Relaxed structures from a DFT study of the step Ge-H* + HfCl4 → Ge-Cl* + HfHCl3 on Ge(100)-(2×1), with one H on each dimer atom

They can include metastable forms, forms that only their symmetry keeps from distorting, and reference structures, such as a clean host or a free molecule. Many lattices were held, and may come from another functional. Learned potentials proposed many of the starting structures, and made any amorphous part.

A slab (1 Cl, 56 Ge and 23 H atoms), relaxed in rev-vdW-DF2 with the first 32 atoms held:
80
Lattice="11.3135 0 0 0 11.3135 0 0 0 21" pbc="T T F"
H 9.331 0.846 4.75
H 10.467 1.982 4.75
H 0.846 3.674 4.75
H 1.982 4.811 4.75
H 3.674 6.503 4.75
H 4.811 7.639 4.75
H 6.503 9.331 4.75
H 7.639 10.467 4.75
H 3.677 0.848 4.757
H 4.808 1.98 4.757
H 6.505 3.677 4.757
H 7.637 4.808 4.757
H 9.334 6.505 4.757
H 10.465 7.637 4.757
H 0.848 9.334 4.757
H 1.98 10.465 4.757
Ge 2.828 0 5.687
Ge 8.485 0 5.687
Ge 0 2.828 5.687
Ge 5.657 2.828 5.687
Ge 2.828 5.657 5.687
Ge 8.485 5.657 5.687
Ge 0 8.485 5.687
Ge 5.657 8.485 5.687
Ge 1.414 1.414 7.102
Ge 7.071 1.414 7.102
Ge 4.243 4.243 7.102
Ge 9.899 4.243 7.102
Ge 1.414 7.071 7.102
Ge 7.071 7.071 7.102
Ge 4.243 9.899 7.102
Ge 9.899 9.899 7.102
Ge 11.292 0.02 8.555
Ge 2.808 2.849 8.555
Ge 8.505 2.809 8.552
Ge 0.023 5.634 8.556
Ge 5.637 5.678 8.555
Ge 2.848 8.465 8.552
Ge 8.464 8.506 8.555
Ge 5.677 11.294 8.555
Ge 4.242 1.415 9.933
Ge 7.071 4.241 9.931
Ge 9.9 7.07 9.93
Ge 1.415 9.899 9.931
Ge 9.9 1.418 10.081
Ge 1.415 4.241 10.09
Ge 4.239 7.07 10.082
Ge 7.071 9.9 10.084
Ge 5.658 2.827 11.343
Ge 8.49 5.653 11.341
Ge 0.004 8.48 11.341
Ge 2.83 11.312 11.343
Ge 8.481 0.009 11.577
Ge 0.002 2.823 11.587
Ge 2.834 5.655 11.587
Ge 5.648 8.49 11.577
Ge 1.491 1.337 12.932
Ge 6.996 1.488 12.933
Ge 4.32 4.166 12.932
Ge 9.826 4.308 12.932
Ge 7.117 6.984 12.916
Ge 1.349 7.144 12.932
Ge 9.987 9.853 12.917
Ge 4.17 9.974 12.933
Ge 5.143 0.515 14.243
Ge 3.353 2.304 14.237
Ge 7.967 3.345 14.242
Ge 6.175 5.13 14.247
Ge 10.808 6.162 14.235
Ge 9.018 7.953 14.156
Ge 2.312 9.004 14.242
Ge 0.527 10.795 14.247
H 5.546 0.111 15.702
H 2.947 2.71 15.697
H 8.371 2.943 15.702
H 5.77 5.544 15.703
H 11.166 5.804 15.719
H 2.714 8.599 15.703
H 0.113 11.2 15.703
Cl 8.43 8.539 16.21

A slab (1 Cl, 56 Ge and 23 H atoms), relaxed in PBEsol with the first 32 atoms held:
80
Lattice="11.3135 0 0 0 11.3135 0 0 0 21" pbc="T T F"
H 9.331 0.846 4.75
H 10.467 1.982 4.75
H 0.846 3.674 4.75
H 1.982 4.811 4.75
H 3.674 6.503 4.75
H 4.811 7.639 4.75
H 6.503 9.331 4.75
H 7.639 10.467 4.75
H 3.677 0.848 4.757
H 4.808 1.98 4.757
H 6.505 3.677 4.757
H 7.637 4.808 4.757
H 9.334 6.505 4.757
H 10.465 7.637 4.757
H 0.848 9.334 4.757
H 1.98 10.465 4.757
Ge 2.828 0 5.687
Ge 8.485 0 5.687
Ge 0 2.828 5.687
Ge 5.657 2.828 5.687
Ge 2.828 5.657 5.687
Ge 8.485 5.657 5.687
Ge 0 8.485 5.687
Ge 5.657 8.485 5.687
Ge 1.414 1.414 7.102
Ge 7.071 1.414 7.102
Ge 4.243 4.243 7.102
Ge 9.899 4.243 7.102
Ge 1.414 7.071 7.102
Ge 7.071 7.071 7.102
Ge 4.243 9.899 7.102
Ge 9.899 9.899 7.102
Ge 11.289 0.023 8.524
Ge 8.507 2.808 8.523
Ge 2.805 2.852 8.525
Ge 0.025 5.632 8.525
Ge 5.634 5.681 8.524
Ge 2.849 8.463 8.523
Ge 8.462 8.508 8.525
Ge 5.679 11.291 8.524
Ge 4.242 1.415 9.867
Ge 7.071 4.243 9.867
Ge 9.9 7.07 9.866
Ge 1.413 9.899 9.867
Ge 9.899 1.418 10.031
Ge 1.416 4.241 10.038
Ge 4.239 7.071 10.031
Ge 7.071 9.899 10.035
Ge 2.828 -0.001 11.248
Ge 5.657 2.829 11.248
Ge 8.49 5.656 11.25
Ge 0.001 8.48 11.25
Ge 8.481 0.009 11.503
Ge 0.001 2.823 11.509
Ge 2.833 5.656 11.509
Ge 5.647 8.489 11.503
Ge 1.496 1.332 12.817
Ge 6.989 1.496 12.818
Ge 4.324 4.161 12.817
Ge 9.82 4.314 12.818
Ge 7.124 6.98 12.808
Ge 1.343 7.151 12.818
Ge 9.99 9.846 12.808
Ge 4.161 9.982 12.818
Ge 9.03 7.94 14.024
Ge 5.13 0.527 14.092
Ge 3.363 2.295 14.086
Ge 7.954 3.357 14.093
Ge 6.184 5.12 14.098
Ge 10.803 6.168 14.085
Ge 2.3 9.016 14.093
Ge 0.537 10.786 14.098
H 2.975 2.682 15.548
H 5.516 0.142 15.552
H 8.34 2.972 15.554
H 5.799 5.515 15.555
H 11.145 5.826 15.567
H 2.685 8.63 15.555
H 0.142 11.171 15.555
Cl 8.496 8.473 16.084
